Relaxed crystal structures

BiVO4 (P21/m), relaxed in PBE:
{"group": "P2_1/m", "cell": {"a": 5.355, "b": 7.368, "c": 5.067, "beta": 100.79}, "sites": [["Bi", "2e", 0.1448, 0.25, 0.1274], ["V", "2e", 0.6018, 0.25, 0.6933], ["O", "2e", 0.2949, 0.25, 0.7645], ["O", "2e", 0.558, 0.25, 0.3505], ["O", "4f", 0.783, 0.0688, 0.8311]]}

BiVO4 (P3121), relaxed in PBE:
{"group": "P3_121", "cell": {"a": 7.482, "c": 6.846}, "sites": [["Bi", "3b", 0.5004, 0, "5/6"], ["V", "3a", 0.4412, 0, "1/3"], ["O", "6c", 0.3994, 0.1773, 0.4536], ["O", "6c", 0.5086, 0.8828, 0.5124]]}

BiVO4 (P6422), relaxed in PBE:
{"group": "P6_422", "cell": {"a": 7.311, "c": 6.775}, "sites": [["Bi", "3c", 0.5, 0, 0], ["V", "3d", 0.5, 0, 0.5], ["O", "12k", 0.149, 0.4414, 0.6775]]}

BiVO4 (Ama2), relaxed in PBE:
{"group": "Ama2", "cell": {"a": 7.387, "b": 6.698, "c": 7.857}, "sites": [["Bi", "4b", 0.25, 0.1332, 0.005], ["V", "4b", 0.25, 0.646, 0.9662], ["O", "4b", 0.25, 0.537, 0.7658], ["O", "4b", 0.25, 0.4531, 0.1099], ["O", "8c", 0.0685, 0.804, 0.9913]]}

BiVO4 (Pmn21), relaxed in PBE:
{"group": "Pmn2_1", "cell": {"a": 7.345, "b": 5.124, "c": 5.591}, "sites": [["Bi", "2a", 0, 0.2103, 0], ["V", "2a", 0, 0.6893, 0.409], ["O", "2a", 0, 0.8183, 0.1197], ["O", "2a", 0, 0.3522, 0.3621], ["O", "4b", 0.1885, 0.7832, 0.5627]]}

BiVO4 (P21/m), relaxed in PBE:
{"group": "P2_1/m", "cell": {"a": 5.071, "b": 7.368, "c": 6.65, "beta": 127.71}, "sites": [["Bi", "2e", 0.0167, 0.25, 0.1445], ["V", "2e", -0.0925, 0.25, 0.6015], ["O", "2e", 0.5294, 0.25, 0.2947], ["O", "2e", 0.2062, 0.25, 0.5576], ["O", "4f", -0.049, 0.0688, 0.7828]]}

BaCrO4 (P21/m), no spin, relaxed in PBE:
{"group": "P2_1/m", "cell": {"a": 5.114, "b": 5.595, "c": 7.319, "beta": 112.87}, "sites": [["Ba", "2e", 0.337, 0.25, 0.2329], ["Cr", "2e", 0.1579, 0.25, 0.722], ["O", "2e", 0.8639, 0.25, 0.5247], ["O", "2e", 0.4349, 0.25, 0.6565], ["O", "4f", 0.1738, 0.0129, 0.8626]]}

BiVO4 (Ama2), relaxed in PBE:
{"group": "Ama2", "cell": {"a": 7.265, "b": 7.711, "c": 6.808}, "sites": [["Bi", "4b", 0.25, 0.2686, 0.125], ["V", "4b", 0.25, 0.2349, 0.6046], ["O", "4b", 0.25, 0.0279, 0.5026], ["O", "4b", 0.25, 0.3876, 0.4162], ["O", "8c", 0.0579, 0.2616, 0.7456]]}

BiVO4 (Cc), relaxed in PBE:
{"group": "Cc", "cell": {"a": 6.703, "b": 7.771, "c": 7.957, "beta": 96.26}, "sites": [["Bi", "4a", 0.118, 0.2577, 0.236], ["V", "4a", 0.6196, 0.2205, 0.189], ["O", "4a", 0.5111, 0.0191, 0.2053], ["O", "4a", 0.4375, 0.3698, 0.2123], ["O", "4a", 0.8121, 0.2445, 0.3442], ["O", "4a", 0.73, 0.2401, -0.0002]]}
